Relaxed point defects in Zr2MoOsRe2 (Cmcm)

Each is one defect in a periodic cell, named by the atoms that it adds and removes. Nearby atoms may have rearranged, and its site needn't be the most stable one. Unless it was free, the lattice is the bulk crystal's, which may come from another functional.

One Zr vacancy (Mo8Os8Re16Zr15), relaxed in r2SCAN:
47
Lattice="-5.2124 0 8.5601 -5.2124 0 -8.5601 5.2124 -9.3895 0" pbc="T T T"
Re -1.341 -8.559 -6.416
Os -2.598 -6.306 -6.422
Re -3.963 -3.873 -6.419
Os -5.212 -1.602 -6.404
Zr 0 -6.238 -5.044
Zr -2.616 -1.545 -4.809
Mo 0 -9.387 -4.265
Mo -2.6 -4.684 -4.282
Zr -2.586 -7.834 -3.716
Zr -5.212 -3.155 -3.706
Re -1.261 -5.516 -2.152
Re 1.261 -5.516 -2.152
Os 0 -7.774 -2.14
Re -3.951 -5.524 -2.148
Os -2.605 -3.096 -2.137
Re -6.56 -0.822 -2.125
Re -3.865 -0.822 -2.125
Re -1.338 -0.816 -2.139
Zr 0 -3.157 -0.571
Zr -2.717 -7.782 -0.492
Zr 2.717 -7.782 -0.492
Zr -5.212 -3.236 -0.5
Mo 0 -9.386 -0.014
Mo -7.792 -4.71 0.008
Mo -2.633 -4.71 0.008
Zr 0 -6.253 0.508
Zr -7.818 -1.541 0.549
Zr -2.607 -1.541 0.549
Re -3.871 -8.559 2.144
Re -1.324 -8.582 2.143
Re 1.324 -8.582 2.143
Os -2.615 -6.306 2.139
Re -6.485 -3.879 2.134
Re -3.94 -3.879 2.134
Re -1.249 -3.873 2.141
Os -5.212 -1.605 2.139
Zr 0 -6.24 3.72
Zr -2.596 -1.545 3.751
Mo -2.612 -4.684 4.278
Mo -5.212 -0.007 4.284
Zr -2.626 -7.834 4.844
Zr -5.212 -3.159 4.79
Os 0 -7.772 6.415
Re -1.261 -5.524 6.412
Os -2.608 -3.096 6.423
Re -3.874 -0.816 6.421
Mo -5.212 -0.004 8.554

One Mo vacancy (Mo7Os8Re16Zr16), relaxed in r2SCAN:
47
Lattice="-5.2124 0 8.5601 -5.2124 0 -8.5601 5.2124 -9.3895 0" pbc="T T T"
Re -1.271 -8.602 -6.466
Os -5.212 -1.559 -6.481
Os -2.604 -6.325 -6.422
Re -3.955 -3.877 -6.419
Zr 0 -6.252 -4.834
Zr -2.611 -1.548 -4.83
Mo -2.604 -4.695 -4.28
Mo 0 -9.378 -4.219
Zr -5.212 -3.134 -3.76
Zr -2.611 -7.842 -3.73
Os 0 -7.772 -2.126
Re -3.955 -5.513 -2.141
Re -1.271 -5.509 -2.131
Re 1.271 -5.509 -2.131
Os -2.604 -3.065 -2.138
Re -6.587 -0.808 -2.141
Re -3.837 -0.808 -2.141
Re -1.271 -0.788 -2.094
Zr -2.658 -7.856 -0.558
Zr 2.658 -7.856 -0.558
Zr 0 -3.156 -0.554
Zr -5.212 -3.122 -0.548
Mo -2.606 -4.695 0
Mo 2.606 -4.695 0
Mo -5.212 0 0
Zr 0 -6.267 0.548
Zr -5.212 -6.234 0.554
Zr -7.871 -1.534 0.558
Zr -2.554 -1.534 0.558
Re -3.941 -8.602 2.094
Re -1.375 -8.581 2.141
Re 1.375 -8.581 2.141
Os -2.608 -6.325 2.138
Re -6.484 -3.881 2.131
Re -3.941 -3.881 2.131
Re -1.258 -3.877 2.141
Os -5.212 -1.618 2.126
Zr -2.602 -1.548 3.73
Zr 0 -6.256 3.76
Mo -5.212 -0.011 4.219
Mo -2.608 -4.695 4.28
Zr -2.602 -7.842 4.83
Zr -5.212 -3.137 4.834
Re -1.258 -5.513 6.419
Os -2.608 -3.065 6.422
Os 0 -7.83 6.481
Re -3.941 -0.788 6.466

One Re vacancy (Mo8Os8Re15Zr16), relaxed in r2SCAN:
47
Lattice="-5.2124 0 8.5601 -5.2124 0 -8.5601 5.2124 -9.3895 0" pbc="T T T"
Mo 0.013 -9.381 -8.497
Mo -2.597 -4.697 -8.55
Re -1.305 -8.565 -6.42
Os -2.604 -6.327 -6.42
Re -3.977 -3.891 -6.42
Os -5.168 -1.546 -6.42
Zr 0.011 -6.227 -4.807
Zr -2.608 -1.564 -4.826
Mo 0.013 -9.381 -4.343
Mo -2.597 -4.697 -4.29
Zr -2.603 -7.842 -3.767
Zr -5.211 -3.154 -3.763
Os -0.004 -7.789 -2.169
Re -6.549 -0.811 -2.154
Re -3.871 -0.808 -2.162
Re -3.943 -5.505 -2.147
Re -1.256 -5.508 -2.138
Re 1.27 -5.505 -2.133
Os -2.593 -3.082 -2.139
Re -1.337 -0.811 -2.126
Zr -2.603 -7.835 -0.572
Zr -5.202 -3.123 -0.551
Zr 2.609 -7.842 -0.513
Zr 0.001 -3.154 -0.517
Mo -0.031 -9.385 0.016
Mo -2.614 -4.706 0.007
Zr -0.009 -6.27 0.533
Zr -5.201 -6.227 0.527
Zr -7.82 -1.564 0.546
Zr -2.601 -1.538 0.533
Re 1.328 -8.605 2.14
Re -1.447 -8.546 2.14
Os -2.655 -6.394 2.14
Re -6.482 -3.879 2.14
Re -3.93 -3.874 2.14
Re -1.279 -3.887 2.14
Os -5.215 -1.604 2.14
Zr -0.009 -6.27 3.747
Zr -2.601 -1.538 3.747
Mo -0.031 -9.385 4.264
Mo -2.614 -4.706 4.273
Zr -5.202 -3.123 4.831
Zr -2.603 -7.835 4.852
Os -0.004 -7.789 6.449
Re -1.256 -5.508 6.418
Os -2.593 -3.082 6.419
Re -3.871 -0.808 6.442

One Os vacancy (Mo8Os7Re16Zr16), relaxed in r2SCAN:
47
Lattice="-5.2124 0 8.5601 -5.2124 0 -8.5601 5.2124 -9.3895 0" pbc="T T T"
Mo -2.603 -4.679 -8.536
Re -1.362 -8.549 -6.42
Os -2.609 -6.29 -6.42
Re -3.938 -3.872 -6.42
Os -5.212 -1.59 -6.42
Zr 0 -6.211 -4.831
Zr -2.624 -1.539 -4.803
Mo 0 -9.379 -4.286
Mo -2.603 -4.679 -4.304
Zr -5.212 -3.157 -3.76
Zr -2.596 -7.842 -3.742
Re -1.332 -0.829 -2.159
Os 0 -7.792 -2.109
Re -3.941 -5.519 -2.138
Re -1.271 -5.519 -2.142
Re 1.271 -5.519 -2.142
Os -2.606 -3.093 -2.14
Re -6.544 -0.829 -2.121
Re -3.881 -0.829 -2.121
Zr -5.212 -3.174 -0.571
Zr -2.616 -7.842 -0.538
Zr 2.616 -7.842 -0.538
Zr 0 -3.157 -0.52
Mo -5.212 -9.379 0.006
Mo -2.609 -4.679 0.024
Mo -5.212 -0.013 0.028
Zr 0 -6.242 0.542
Zr -7.836 -1.539 0.523
Zr -2.588 -1.539 0.523
Zr -5.212 -6.211 0.551
Re -1.312 -8.624 2.14
Re 1.312 -8.624 2.14
Re -3.851 -8.549 2.14
Os -2.604 -6.29 2.14
Re -1.274 -3.872 2.14
Re -6.454 -3.785 2.14
Re -3.971 -3.785 2.14
Zr 0 -6.242 3.738
Zr -2.588 -1.539 3.757
Mo -2.609 -4.679 4.256
Mo -5.212 -0.013 4.252
Zr -2.616 -7.842 4.818
Zr -5.212 -3.174 4.851
Os 0 -7.792 6.389
Re -1.271 -5.519 6.422
Os -2.606 -3.093 6.42
Re -3.881 -0.829 6.401
